Relaxed structures from a DFT study of WB4 (P63/mmc)

They can include metastable forms and reference structures, such as a clean host or a free molecule. Learned potentials proposed many of the starting structures, and made any amorphous part.

A crystal (WB4), relaxed in rev-vdW-DF2:
{"group": "P6_3/mmc", "cell": {"a": 2.951, "c": 10.987}, "sites": [["B", "4f", "1/3", "2/3", 0.111], ["B", "4f", "1/3", "2/3", 0.5459], ["W", "2d", "1/3", "2/3", 0.75]]}
